Relaxed structures from a DFT study of the intrinsic stacking fault on (111) in a random zinc-blende Ga0.75In0.25Sb alloy

They can include metastable forms and reference structures, such as a clean host or a free molecule. Learned potentials proposed many of the starting structures, and made any amorphous part.

The alloy (54 Ga, 18 In and 72 Sb atoms), relaxed in r2SCAN:
144
Lattice="13.2349 -7.6412 0 0 15.2823 0 0 -2.5471 21.6446" pbc="T T T"
Ga 8.783 -2.566 0.412
Ga 6.543 1.255 0.397
In 10.994 1.253 0.377
In 13.229 5.175 0.424
In 2.292 8.868 0.407
Ga 11.007 -6.285 0.492
Ga 4.452 -2.522 0.454
Ga 2.227 1.3 0.524
Ga 0.019 5.021 0.451
Ga 4.451 5.05 0.476
Ga 8.755 5.149 0.451
Ga 6.641 8.913 0.495
Sb 4.346 -2.584 3.136
Sb 8.694 -2.578 3.077
Sb 6.48 1.198 3.064
Sb 0.123 5.024 3.112
Sb 4.46 5.06 3.149
Sb 8.823 5.252 3.115
Sb 11.026 -6.271 3.16
Sb 2.206 1.27 3.192
Sb 11.038 1.283 3.164
Sb 2.357 8.823 3.215
Sb 6.608 8.92 3.176
Sb 0.015 12.874 3.22
Ga 8.786 -5.065 4.005
Ga 6.518 -1.311 3.985
Ga 4.39 2.533 4.03
In 8.728 2.595 4.02
Ga 6.593 6.39 4.044
Ga 11.043 6.478 4
In 11.036 -1.358 4.064
Ga 2.23 -1.238 4.09
Ga 0.023 2.535 4.066
Ga 2.271 6.299 4.064
In 0.092 10.21 4.096
Ga 4.454 10.19 4.097
Sb 11.149 6.459 6.648
Sb 8.801 -4.923 6.666
Sb 6.483 -1.307 6.657
Sb 4.382 2.509 6.704
Sb 2.212 6.309 6.746
Sb 6.505 6.323 6.716
Sb 2.213 -1.283 6.767
Sb 0.013 2.546 6.751
Sb 8.701 2.626 6.811
Sb 4.43 10.172 6.78
Sb 11.143 -1.32 6.866
Sb 0.139 10.109 6.876
Ga 6.587 -3.774 7.622
Ga 11.043 -3.85 7.646
Ga 0.055 0.03 7.649
Ga 4.378 0.001 7.633
Ga 2.22 3.781 7.611
Ga 4.358 7.619 7.62
In 8.817 7.696 7.567
In 8.776 -0.036 7.677
Ga 6.5 3.819 7.653
In 11.071 3.851 7.682
Ga 0.079 7.597 7.709
Ga 2.268 11.474 7.684
Sb 10.92 -3.879 10.305
Sb 6.608 -3.662 10.298
Sb 0.021 -0.002 10.347
Sb 4.411 0.003 10.317
Sb 2.264 3.715 10.277
Sb 6.521 3.759 10.316
Sb 4.302 7.562 10.294
Sb 2.248 11.496 10.348
Sb 0.006 7.721 10.365
Sb 8.933 7.681 10.354
Sb 8.815 0.027 10.477
Sb 11.143 3.799 10.477
In 13.229 -2.587 11.249
Ga 4.402 -2.494 11.209
Ga 2.229 1.232 11.242
Ga 4.369 5.031 11.208
Ga 2.204 8.96 11.207
In 6.593 8.951 11.196
Ga 11.072 -6.358 11.262
Ga 8.824 -2.519 11.267
Ga 6.576 1.255 11.271
Ga 11.035 1.278 11.277
In 8.8 5.069 11.333
Ga 0.069 12.756 11.292
Sb 11.038 -6.366 13.948
Sb 4.34 -2.472 13.888
Sb 8.95 -2.494 13.949
Sb 10.931 1.331 13.947
Sb 4.399 4.953 13.893
Sb 2.217 9.038 13.881
Sb 2.209 1.246 13.954
Sb 6.596 1.247 13.959
Sb 13.219 5.127 13.983
Sb 6.734 8.861 13.997
Sb 0.025 4.97 14.064
Sb 8.785 5.098 14.148
Ga 13.223 -7.61 14.819
Ga 4.406 0.003 14.849
Ga 11.021 3.831 14.844
Ga 2.203 11.526 14.829
Ga 11.042 -3.861 14.911
In 6.627 -3.778 14.905
Ga 8.803 0.015 14.862
In 13.222 0.017 14.931
Ga 2.238 3.752 14.868
Ga 6.583 3.755 14.878
In 4.416 7.59 14.896
Ga 8.888 7.653 14.916
Sb 13.117 -7.546 17.483
Sb 4.501 -0.101 17.537
Sb 6.499 3.717 17.548
Sb 11.033 3.694 17.503
Sb 2.225 3.929 17.544
Sb 2.33 11.397 17.513
Sb 11.005 -3.787 17.6
Sb 8.81 -0.032 17.567
Sb 8.814 7.776 17.59
Sb 6.615 -3.833 17.722
Sb 4.44 7.606 17.718
Sb 0.011 7.647 17.761
Ga 10.997 -6.295 18.514
Ga 4.424 -2.581 18.515
Ga 13.233 -2.57 18.459
Ga 8.802 -2.548 18.497
Ga 6.621 1.217 18.492
Ga 10.984 1.233 18.47
In 2.231 1.277 18.481
Ga 4.427 5.064 18.51
In 8.789 5.094 18.471
Ga 2.254 8.909 18.501
In 0.032 12.745 18.452
Ga 6.606 8.921 18.552
Sb 10.9 1.366 21.117
Sb 0.024 4.946 21.111
Sb 2.31 8.985 21.139
Sb 11.011 -6.337 21.198
Sb 8.682 -2.612 21.151
Sb 4.355 -2.544 21.191
Sb 6.613 1.245 21.187
Sb 4.58 4.981 21.162
Sb 6.611 8.882 21.221
Sb 13.23 -9.983 21.255
Sb 2.247 1.26 21.296
Sb 8.84 5.138 21.291

The alloy (54 Ga, 18 In and 72 Sb atoms), relaxed in r2SCAN:
144
Lattice="13.2349 -7.6412 0 0 15.2823 0 2.2058 1.2735 21.6456" pbc="T T T"
Ga 8.786 -2.568 0.415
Ga 13.242 -2.621 0.45
Ga 6.541 1.252 0.392
In 10.982 1.257 0.376
In 13.232 5.174 0.435
In 2.297 8.866 0.402
Ga 11.011 -6.277 0.498
Ga 2.227 1.293 0.52
Ga 4.454 5.054 0.471
Ga 8.758 5.145 0.452
Ga 6.636 8.912 0.489
Ga 4.448 12.756 0.458
Sb 8.693 -2.582 3.079
Sb 13.349 -2.621 3.112
Sb 6.475 1.192 3.06
Sb 4.462 5.059 3.145
Sb 8.821 5.246 3.117
Sb 4.344 12.695 3.141
Sb 2.205 1.261 3.191
Sb 11.03 1.281 3.165
Sb 13.246 5.232 3.228
Sb 2.357 8.816 3.208
Sb 6.603 8.919 3.171
Sb 11.028 9.014 3.164
Ga 6.519 -1.313 3.992
Ga 4.386 2.532 4.025
In 8.719 2.589 4.023
Ga 6.595 6.392 4.04
Ga 11.037 6.481 4.002
Ga 8.784 10.213 4.004
Ga 13.264 -5.106 4.067
In 11.031 -1.358 4.071
In 13.328 2.565 4.083
Ga 2.27 6.293 4.055
Ga 4.448 10.187 4.096
Ga 2.229 14.037 4.1
Sb 6.495 -1.3 6.667
Sb 4.38 2.516 6.701
Sb 2.218 6.31 6.734
Sb 6.512 6.336 6.712
Sb 11.146 6.47 6.65
Sb 8.807 10.362 6.664
Sb 13.263 -5.089 6.751
Sb 8.69 2.628 6.814
Sb 4.429 10.175 6.777
Sb 2.214 13.994 6.78
Sb 11.143 -1.314 6.872
Sb 13.384 2.476 6.862
Ga 11.055 -3.853 7.638
Ga 4.378 0.005 7.626
Ga 2.229 3.792 7.63
Ga 6.491 3.836 7.647
In 11.071 3.848 7.649
Ga 4.36 7.621 7.609
In 8.819 7.707 7.589
Ga 13.291 7.677 7.648
Ga 6.587 11.505 7.612
In 8.784 -0.026 7.71
Ga 13.322 -0.036 7.683
Ga 2.273 11.467 7.712
Sb 10.933 -3.893 10.294
Sb 4.406 0.007 10.305
Sb 13.253 0.085 10.331
Sb 2.272 3.731 10.304
Sb 6.505 3.778 10.308
Sb 4.304 7.559 10.282
Sb 13.252 7.643 10.342
Sb 6.604 11.604 10.283
Sb 11.145 3.787 10.438
Sb 8.93 7.686 10.381
Sb 2.253 11.476 10.388
Sb 8.829 0.037 10.517
In 13.221 -2.565 11.237
Ga 8.825 -2.541 11.218
Ga 2.223 1.237 11.236
Ga 6.562 1.278 11.244
Ga 2.21 8.921 11.241
In 6.578 8.942 11.223
Ga 4.416 12.795 11.204
Ga 11.08 1.285 11.289
Ga 4.375 5.057 11.261
In 8.81 5.052 11.299
Ga 13.287 5.113 11.26
Ga 11.077 8.921 11.295
Sb 8.948 -2.628 13.879
Sb 2.176 1.293 13.942
Sb 6.519 1.353 13.918
Sb 13.138 5.165 13.934
Sb 2.236 8.805 13.93
Sb 4.428 12.862 13.877
Sb 11.165 1.335 13.966
Sb 4.398 5.068 13.971
Sb 6.607 8.767 14.032
Sb 11.019 8.916 13.994
Sb 13.232 -2.549 14.055
Sb 8.802 5.05 14.107
Ga 4.386 0.06 14.833
Ga 2.193 3.827 14.831
Ga 13.221 7.663 14.82
Ga 11.068 -3.84 14.894
In 8.831 0.011 14.854
Ga 13.273 -0.013 14.901
Ga 6.582 3.82 14.903
Ga 11.035 3.833 14.901
Ga 4.402 7.578 14.878
Ga 8.839 7.592 14.892
In 6.639 11.438 14.902
In 2.193 11.469 14.895
Sb 4.523 -0.063 17.516
Sb 2.093 3.898 17.493
Sb 13.223 7.522 17.483
Sb 10.996 -3.698 17.572
Sb 13.228 0.044 17.592
Sb 6.694 3.719 17.578
Sb 11.033 3.785 17.593
Sb 8.732 7.555 17.559
Sb 4.406 7.751 17.551
Sb 8.823 -0.023 17.688
Sb 6.65 11.448 17.721
Sb 2.217 11.462 17.735
Ga 13.194 -2.479 18.48
Ga 6.632 1.225 18.512
In 2.224 1.271 18.46
Ga 11.009 1.26 18.487
Ga 8.835 5.043 18.49
In 4.424 5.103 18.504
Ga 13.203 5.063 18.467
Ga 2.199 8.902 18.483
Ga 6.632 8.892 18.482
In 11.006 8.925 18.501
Ga 4.451 12.732 18.495
Ga 8.812 -2.533 18.562
Sb 10.883 1.201 21.144
Sb 13.114 5.193 21.115
Sb 2.224 8.772 21.127
Sb 6.785 8.802 21.141
Sb 4.511 12.805 21.136
Sb 8.819 -2.578 21.227
Sb 13.211 -2.517 21.177
Sb 6.562 1.268 21.188
Sb 8.82 5.066 21.186
Sb 2.198 1.475 21.26
Sb 4.448 5.083 21.313
Sb 11.052 8.961 21.313

The alloy (54 Ga, 18 In and 72 Sb atoms), relaxed in r2SCAN:
144
Lattice="13.2349 -7.6412 0 0 15.2823 0 -2.2058 1.2735 21.6428" pbc="T T T"
Ga 8.781 -2.568 0.419
Ga 6.546 1.252 0.397
In 10.985 1.253 0.379
Ga 0.017 5.017 0.443
In 2.291 8.866 0.393
In -0.002 12.809 0.435
Ga 11.006 -6.282 0.491
Ga 4.45 -2.525 0.458
Ga 2.232 1.301 0.526
Ga 4.447 5.054 0.477
Ga 8.76 5.151 0.451
Ga 6.639 8.914 0.498
Sb 8.694 -2.583 3.082
Sb 6.484 1.194 3.065
Sb 0.126 5.02 3.105
Sb 4.463 5.058 3.149
Sb 8.826 5.247 3.115
Sb 4.348 12.694 3.139
Sb 11.031 -6.276 3.159
Sb 2.208 1.265 3.195
Sb 11.038 1.277 3.167
Sb 2.358 8.819 3.202
Sb 6.61 8.919 3.177
Sb 0.016 12.871 3.233
Ga 8.793 -5.071 4.004
Ga 6.518 -1.312 3.99
Ga 4.39 2.529 4.029
In 8.73 2.591 4.025
Ga 6.597 6.39 4.04
Ga 11.038 6.475 4.01
In 11.038 -1.365 4.063
Ga 2.235 -1.243 4.101
Ga 0.025 2.538 4.065
Ga 2.274 6.299 4.056
In 0.095 10.205 4.094
Ga 4.451 10.185 4.09
Sb 8.813 -4.921 6.662
Sb 6.483 -1.304 6.662
Sb 4.374 2.509 6.703
Sb 0.011 2.558 6.75
Sb 2.218 6.318 6.734
Sb 6.51 6.33 6.712
Sb 11.13 6.461 6.66
Sb 8.693 2.629 6.817
Sb 4.428 10.172 6.77
Sb 2.214 13.997 6.782
Sb 11.142 -1.319 6.864
Sb 0.139 10.115 6.873
Ga 6.593 -3.784 7.592
Ga 0.046 0.036 7.626
Ga 4.38 0.003 7.65
Ga 2.22 3.796 7.609
Ga 6.486 3.826 7.641
Ga 4.367 7.622 7.614
In 8.807 7.712 7.6
Ga 11.046 -3.844 7.668
In 8.779 -0.035 7.683
In 11.067 3.843 7.691
Ga 0.082 7.598 7.687
Ga 2.272 11.465 7.701
Sb 10.927 -3.876 10.336
Sb 6.62 -3.69 10.257
Sb 0.009 0.004 10.31
Sb 4.423 0.001 10.338
Sb 2.269 3.735 10.275
Sb 6.507 3.764 10.299
Sb 4.321 7.56 10.289
Sb 0.016 7.708 10.335
Sb 8.915 7.7 10.393
Sb 2.262 11.47 10.371
Sb 8.825 0.02 10.484
Sb 11.149 3.775 10.489
Ga 4.44 -2.519 11.185
Ga 2.212 1.242 11.186
Ga 4.374 5.045 11.235
Ga 2.211 8.913 11.217
Ga 0.077 12.767 11.24
Ga 11.078 -6.363 11.289
Ga 8.798 -2.531 11.262
Ga 11.063 1.245 11.288
Ga 6.597 1.276 11.27
In 0.004 5.065 11.281
In 8.795 5.059 11.289
In 6.573 8.963 11.279
Sb 4.549 -2.595 13.851
Sb 8.821 -2.562 13.948
Sb 2.125 1.343 13.873
Sb 4.392 5.061 13.936
Sb 2.209 8.774 13.897
Sb 0.022 12.867 13.906
Sb 11.007 -6.348 13.983
Sb 11.068 1.152 13.963
Sb 6.726 1.36 13.951
Sb 0 5.058 14.108
Sb 8.689 5.159 14.086
Sb 6.582 8.93 14.11
Ga -0.003 0.071 14.841
Ga 6.658 -3.802 14.891
Ga 10.993 -3.811 14.853
In 4.416 0.022 14.864
Ga 8.84 -0.028 14.857
Ga 2.223 3.808 14.872
Ga 6.56 3.839 14.922
In 11.022 3.82 14.92
Ga 0.027 7.601 14.879
Ga 4.392 7.571 14.861
Ga 8.804 7.679 14.876
In 2.252 11.427 14.861
Sb 10.891 -3.732 17.509
Sb 0.12 -0.055 17.521
Sb 4.297 7.533 17.536
Sb 8.817 7.535 17.529
Sb 0.012 7.772 17.549
Sb 6.588 -3.678 17.569
Sb 8.806 0.041 17.564
Sb 2.306 3.713 17.555
Sb 6.589 3.786 17.607
Sb 4.407 -0.024 17.692
Sb 2.248 11.437 17.691
Sb 11.043 3.823 17.754
In 11.059 -6.358 18.478
Ga 8.771 -2.464 18.501
Ga 2.226 1.232 18.517
Ga 6.594 1.257 18.485
Ga 11.018 1.256 18.467
Ga 4.41 5.045 18.517
In 0.022 5.105 18.463
Ga 8.781 5.059 18.464
Ga 2.23 8.896 18.494
In 6.567 8.931 18.476
Ga 0.053 12.73 18.485
Ga 4.396 -2.535 18.556
Sb 11.044 1.125 21.113
Sb 6.474 1.2 21.143
Sb 8.698 5.187 21.114
Sb 2.377 8.804 21.149
Sb 0.106 12.806 21.128
Sb 8.797 -2.513 21.189
Sb 2.153 1.272 21.192
Sb 4.406 5.07 21.202
Sb 4.404 12.703 21.222
Sb 11.027 -6.166 21.273
Sb 0.042 5.081 21.284
Sb 6.631 8.963 21.294

The alloy (54 Ga, 18 In and 72 Sb atoms), relaxed in r2SCAN:
144
Lattice="13.2349 -7.6412 0 0 15.2823 0 2.2058 1.2735 21.6455" pbc="T T T"
Ga 8.771 -2.583 0.415
In 10.959 1.247 0.376
Ga 6.538 1.258 0.413
In 13.236 5.18 0.45
In 2.302 8.855 0.419
Ga 4.438 12.756 0.438
Ga 11.015 -6.278 0.503
Ga 13.243 -2.633 0.459
Ga 2.23 1.299 0.527
Ga 4.462 5.058 0.466
Ga 8.772 5.147 0.452
Ga 6.643 8.919 0.501
Sb 8.687 -2.589 3.078
Sb 13.354 -2.625 3.118
Sb 6.479 1.198 3.078
Sb 4.464 5.061 3.143
Sb 8.828 5.245 3.117
Sb 4.342 12.694 3.126
Sb 2.207 1.264 3.195
Sb 11.021 1.278 3.165
Sb 13.251 5.234 3.24
Sb 2.361 8.815 3.223
Sb 6.608 8.924 3.178
Sb 11.03 9.012 3.173
Ga 6.511 -1.317 3.985
Ga 4.385 2.535 4.033
In 8.723 2.595 4.043
Ga 6.598 6.392 4.034
Ga 11.039 6.477 4.014
Ga 8.786 10.212 4.015
Ga 13.264 -5.108 4.076
In 11.028 -1.365 4.062
In 13.32 2.561 4.08
Ga 2.272 6.29 4.066
Ga 4.452 10.192 4.098
Ga 2.235 14.039 4.101
Sb 6.476 -1.309 6.66
Sb 4.375 2.514 6.708
Sb 2.21 6.309 6.747
Sb 6.51 6.334 6.704
Sb 11.143 6.455 6.663
Sb 8.799 10.36 6.674
Sb 13.257 -5.089 6.759
Sb 8.69 2.628 6.835
Sb 4.426 10.176 6.779
Sb 2.214 13.994 6.781
Sb 11.134 -1.326 6.863
Sb 13.369 2.469 6.86
Ga 11.047 -3.857 7.649
Ga 4.376 0.005 7.643
Ga 2.226 3.791 7.638
Ga 6.485 3.838 7.647
Ga 4.362 7.622 7.606
In 8.818 7.702 7.587
Ga 13.29 7.675 7.642
Ga 6.581 11.506 7.626
In 8.77 -0.042 7.683
Ga 13.304 -0.04 7.688
In 11.073 3.839 7.695
Ga 2.262 11.463 7.696
Sb 10.933 -3.894 10.307
Sb 4.414 0.01 10.328
Sb 13.232 0.084 10.338
Sb 2.28 3.735 10.312
Sb 6.505 3.787 10.306
Sb 4.315 7.569 10.278
Sb 13.262 7.646 10.333
Sb 6.602 11.608 10.302
Sb 8.938 7.687 10.377
Sb 2.246 11.477 10.366
Sb 8.814 0.011 10.485
Sb 11.154 3.776 10.493
In 13.226 -2.566 11.233
Ga 8.825 -2.547 11.249
Ga 2.226 1.239 11.242
Ga 6.587 1.285 11.235
Ga 2.204 8.923 11.201
In 6.592 8.947 11.225
Ga 4.398 12.787 11.206
Ga 11.031 1.251 11.298
Ga 4.376 5.072 11.26
In 8.807 5.056 11.294
Ga 13.307 5.128 11.266
Ga 11.089 8.913 11.289
Sb 8.909 -2.641 13.909
Sb 2.215 1.312 13.934
Sb 6.607 1.415 13.888
Sb 13.242 5.207 13.927
Sb 2.199 8.787 13.858
Sb 4.313 12.796 13.864
Sb 13.227 -2.556 14.037
Sb 10.914 1.188 13.963
Sb 4.421 5.121 13.952
Sb 6.734 8.85 14.023
Sb 11.073 8.912 13.971
Sb 8.84 5.082 14.09
Ga 13.25 -5.084 14.833
In 6.639 -1.238 14.832
Ga 4.413 2.586 14.785
Ga 2.199 6.324 14.84
Ga 2.186 14.068 14.839
Ga 11.014 -1.323 14.888
Ga 8.8 2.546 14.888
In 13.209 2.539 14.877
Ga 6.643 6.34 14.896
Ga 11.036 6.387 14.851
In 4.415 10.17 14.895
Ga 8.883 10.161 14.853
Sb 13.238 -4.964 17.494
Sb 4.548 2.493 17.452
Sb 11.052 6.269 17.529
Sb 2.125 6.427 17.521
Sb 8.733 10.276 17.525
Sb 2.207 13.879 17.528
Sb 10.973 -1.275 17.582
Sb 8.815 2.518 17.582
Sb 6.738 6.423 17.563
Sb 6.616 -1.276 17.66
Sb 13.214 2.508 17.71
Sb 4.404 10.16 17.72
Ga 8.798 -2.535 18.511
Ga 13.199 -2.479 18.464
Ga 6.646 1.25 18.496
Ga 10.98 1.242 18.478
In 2.234 1.272 18.453
In 4.431 5.103 18.486
Ga 8.858 5.058 18.474
Ga 13.227 5.06 18.452
Ga 2.191 8.892 18.505
Ga 6.656 8.921 18.472
In 11.007 8.931 18.493
Ga 4.428 12.717 18.478
Sb 10.852 1.183 21.148
Sb 13.129 5.189 21.117
Sb 6.805 8.813 21.145
Sb 4.496 12.788 21.135
Sb 8.805 -2.585 21.2
Sb 13.208 -2.519 21.179
Sb 6.564 1.282 21.188
Sb 8.834 5.068 21.187
Sb 2.217 8.764 21.158
Sb 2.204 1.481 21.263
Sb 4.454 5.084 21.308
Sb 11.054 8.966 21.316

The alloy (54 Ga, 18 In and 72 Sb atoms), relaxed in r2SCAN:
144
Lattice="13.2349 -7.6412 0 0 15.2823 0 -2.2058 1.2735 21.6441" pbc="T T T"
Ga 8.768 -2.568 0.414
Ga 6.534 1.257 0.419
In 10.965 1.251 0.381
Ga 8.776 5.142 0.444
In 2.284 8.864 0.411
In 0.005 12.805 0.425
Ga 11.014 -6.285 0.526
Ga 4.431 -2.519 0.46
Ga 2.236 1.3 0.508
Ga 0.016 5.019 0.451
Ga 4.449 5.049 0.488
Ga 6.642 8.921 0.497
Sb 8.686 -2.586 3.078
Sb 6.476 1.195 3.082
Sb 0.124 5.022 3.113
Sb 8.831 5.242 3.112
Sb 4.336 12.696 3.139
Sb 11.03 -6.274 3.187
Sb 2.211 1.266 3.182
Sb 11.025 1.277 3.169
Sb 4.461 5.059 3.157
Sb 2.353 8.82 3.217
Sb 6.609 8.924 3.177
Sb 0.015 12.87 3.223
Ga 8.786 -5.067 4.02
Ga 6.513 -1.318 3.99
Ga 4.384 2.533 4.037
In 8.724 2.593 4.038
Ga 6.603 6.391 4.032
Ga 11.043 6.47 4.013
In 11.03 -1.366 4.064
Ga 2.228 -1.24 4.097
Ga 0.034 2.537 4.067
Ga 2.272 6.298 4.068
In 0.084 10.206 4.09
Ga 4.45 10.188 4.095
Sb 8.806 -4.923 6.681
Sb 6.484 -1.313 6.662
Sb 4.379 2.515 6.709
Sb 2.215 6.314 6.748
Sb 6.518 6.33 6.704
Sb 11.149 6.453 6.662
Sb 0.026 2.553 6.752
Sb 8.7 2.628 6.83
Sb 4.428 10.173 6.776
Sb 2.216 13.996 6.776
Sb 11.133 -1.325 6.866
Sb 0.136 10.108 6.869
Ga 6.582 -3.783 7.628
Ga 0.058 0.035 7.639
Ga 4.382 0.005 7.63
Ga 2.225 3.793 7.63
Ga 6.495 3.833 7.646
Ga 4.37 7.62 7.607
In 8.822 7.7 7.59
Ga 11.055 -3.855 7.656
In 8.769 -0.037 7.692
In 11.076 3.842 7.702
Ga 0.069 7.595 7.692
Ga 2.263 11.464 7.692
Sb 10.935 -3.889 10.318
Sb 6.593 -3.682 10.302
Sb 0.025 0.006 10.329
Sb 4.417 0.013 10.311
Sb 2.266 3.737 10.3
Sb 6.508 3.782 10.307
Sb 4.316 7.565 10.278
Sb -0.013 7.716 10.341
Sb 8.931 7.686 10.383
Sb 2.241 11.476 10.361
Sb 8.799 0.023 10.496
Sb 11.15 3.784 10.5
Ga 4.392 -2.487 11.187
Ga 8.815 -2.542 11.234
Ga 2.233 1.24 11.215
Ga 4.372 5.059 11.236
Ga 2.197 8.917 11.183
Ga 11.087 -6.372 11.286
Ga 6.57 1.291 11.268
Ga 11.027 1.258 11.295
In -0.007 5.072 11.274
In 8.803 5.058 11.313
In 6.588 8.942 11.25
Ga 0.074 12.773 11.272
Sb 4.311 -2.466 13.839
Sb 2.201 8.776 13.834
Sb 8.901 -2.633 13.887
Sb 2.236 1.31 13.899
Sb 6.585 1.418 13.936
Sb 4.421 5.095 13.921
Sb 0.018 12.851 13.937
Sb 11.083 -6.379 13.966
Sb 10.917 1.197 13.955
Sb 0.013 5.074 14.088
Sb 8.838 5.08 14.111
Sb 6.735 8.843 14.056
Ga 8.902 -5.109 14.83
Ga 2.197 -1.191 14.837
Ga 0.046 2.515 14.824
Ga 2.247 6.326 14.842
In 4.398 10.193 14.844
Ga 11.007 -1.317 14.855
In 6.63 -1.25 14.85
Ga 8.799 2.538 14.904
Ga 4.384 2.593 14.855
Ga 6.611 6.312 14.893
Ga 11.043 6.382 14.868
In -0.01 10.175 14.867
Sb 8.831 -4.946 17.491
Sb 2.212 -1.266 17.537
Sb 10.929 -1.231 17.532
Sb 0.145 2.476 17.482
Sb 11.036 6.238 17.548
Sb 2.356 6.442 17.522
Sb 4.401 2.54 17.559
Sb 8.792 2.49 17.599
Sb 6.608 6.26 17.56
Sb 6.568 -1.274 17.682
Sb 0.005 10.148 17.698
Sb 4.292 10.294 17.651
Ga 8.806 5.034 18.414
In 0.043 5.116 18.449
Ga 0.042 12.717 18.439
In 11.049 -6.365 18.466
Ga 4.357 -2.5 18.539
Ga 8.791 -2.485 18.519
Ga 2.251 1.232 18.474
Ga 6.568 1.266 18.473
Ga 11.003 1.256 18.46
Ga 4.427 5.055 18.503
Ga 2.228 8.907 18.518
In 6.603 8.936 18.493
Sb 11.031 1.13 21.123
Sb 6.444 1.205 21.145
Sb 8.716 5.177 21.087
Sb 0.105 12.793 21.105
Sb 8.798 -2.524 21.215
Sb 2.161 1.272 21.172
Sb 4.41 5.069 21.206
Sb 2.378 8.801 21.178
Sb 4.377 12.716 21.22
Sb 11.023 -6.164 21.274
Sb 0.044 5.086 21.283
Sb 6.647 8.965 21.318

The alloy (54 Ga, 18 In and 72 Sb atoms), relaxed in r2SCAN:
144
Lattice="13.2349 -7.6412 0 0 15.2823 0 0 -2.5471 21.6447" pbc="T T T"
Ga 8.772 -2.583 0.424
Ga 4.442 -2.537 0.446
In 10.976 1.233 0.382
Ga 6.543 1.258 0.413
Ga 0.015 5.027 0.432
In 13.232 5.167 0.423
In 2.288 8.836 0.429
Ga 11.009 -6.284 0.51
Ga 2.228 1.306 0.542
Ga 4.449 5.065 0.479
Ga 8.767 5.15 0.459
Ga 6.64 8.915 0.481
Sb 4.343 -2.59 3.131
Sb 8.685 -2.589 3.084
Sb 6.482 1.199 3.079
Sb 0.122 5.026 3.1
Sb 8.83 5.248 3.122
Sb 11.027 -6.273 3.176
Sb 2.207 1.27 3.206
Sb 11.029 1.274 3.169
Sb 4.459 5.066 3.151
Sb 2.354 8.811 3.23
Sb 6.606 8.921 3.165
Sb 0.015 12.872 3.221
Ga 8.783 -5.072 4.013
Ga 6.511 -1.313 3.989
Ga 4.389 2.539 4.036
In 8.73 2.594 4.041
Ga 6.598 6.395 4.033
Ga 11.045 6.475 4.015
In 11.031 -1.367 4.061
Ga 2.231 -1.245 4.096
Ga 0.025 2.544 4.067
Ga 2.268 6.291 4.074
In 0.085 10.209 4.09
Ga 4.452 10.188 4.094
Sb 8.804 -4.921 6.673
Sb 6.477 -1.304 6.661
Sb 4.379 2.522 6.71
Sb 6.513 6.336 6.702
Sb 11.149 6.458 6.664
Sb 2.214 -1.287 6.776
Sb 0.019 2.56 6.753
Sb 8.697 2.629 6.835
Sb 2.212 6.314 6.751
Sb 4.428 10.178 6.776
Sb 11.135 -1.317 6.861
Sb 0.131 10.114 6.87
Ga 6.587 -3.776 7.618
Ga 11.048 -3.845 7.648
Ga 0.059 0.039 7.64
Ga 4.374 0.01 7.635
Ga 2.223 3.794 7.633
Ga 6.493 3.84 7.649
Ga 4.367 7.625 7.605
In 8.819 7.701 7.582
In 8.769 -0.041 7.692
In 11.071 3.846 7.709
Ga 0.072 7.6 7.694
Ga 2.261 11.463 7.698
Sb 10.933 -3.881 10.307
Sb 6.608 -3.682 10.291
Sb 0.028 0.004 10.332
Sb 4.406 0.008 10.318
Sb 13.233 0.07 10.345
Sb 2.269 3.733 10.303
Sb 6.508 3.781 10.309
Sb 4.319 7.565 10.276
Sb 8.936 7.674 10.371
Sb 2.242 11.467 10.368
Sb 8.804 0.001 10.496
Sb 11.145 3.773 10.508
Ga 4.403 -2.502 11.174
Ga 2.225 1.247 11.242
Ga 6.574 1.28 11.239
Ga 4.37 5.064 11.241
Ga 2.206 8.909 11.204
In 6.598 8.945 11.222
Ga 11.084 -6.36 11.254
Ga 8.82 -2.555 11.273
In 13.228 -2.574 11.271
Ga 11.03 1.24 11.29
In 8.801 5.055 11.328
Ga 0.069 12.767 11.272
Sb 4.331 -2.484 13.821
Sb 11.066 -6.349 13.924
Sb 8.905 -2.649 13.942
Sb 10.919 1.177 13.948
Sb 2.222 1.333 13.936
Sb 6.591 1.413 13.895
Sb 4.414 5.117 13.926
Sb 2.208 8.77 13.863
Sb 0.01 12.86 13.934
Sb 6.741 8.861 14.023
Sb 0.004 5.073 14.085
Sb 8.83 5.096 14.129
Ga 2.22 -1.201 14.78
In 13.215 2.534 14.847
Ga 4.416 2.607 14.822
Ga 11.038 6.437 14.824
Ga 8.894 -5.137 14.891
Ga 11.016 -1.325 14.906
In 6.627 -1.239 14.852
Ga 0 2.528 14.858
Ga 8.801 2.531 14.856
Ga 2.224 6.313 14.882
Ga 6.6 6.354 14.888
In 4.417 10.184 14.867
Sb 2.357 -1.327 17.448
Sb 13.153 -5.066 17.532
Sb 8.829 2.425 17.533
Sb 4.549 2.612 17.508
Sb 11.037 6.521 17.49
Sb 8.789 -5.093 17.584
Sb 10.993 -1.319 17.602
Sb 2.215 6.338 17.581
Sb 6.497 6.454 17.553
Sb 6.611 -1.286 17.684
Sb 13.233 2.412 17.667
Sb 4.397 10.202 17.686
Ga 13.226 -2.56 18.41
Ga 10.992 -6.3 18.499
Ga 4.433 -2.564 18.533
Ga 8.794 -2.578 18.485
Ga 10.998 1.208 18.461
In 2.254 1.288 18.469
Ga 6.64 1.257 18.512
Ga 4.423 5.091 18.462
In 8.801 5.106 18.461
Ga 2.236 8.862 18.492
Ga 6.592 8.938 18.502
In 0.033 12.763 18.468
Sb 10.904 1.347 21.122
Sb 0.014 4.955 21.086
Sb 4.582 4.989 21.135
Sb 2.302 8.941 21.145
Sb 11.002 -6.342 21.199
Sb 8.661 -2.639 21.154
Sb 4.352 -2.543 21.215
Sb 6.615 1.26 21.213
Sb 6.605 8.88 21.194
Sb -0.001 -2.335 21.278
Sb 2.253 1.263 21.295
Sb 8.849 5.142 21.294
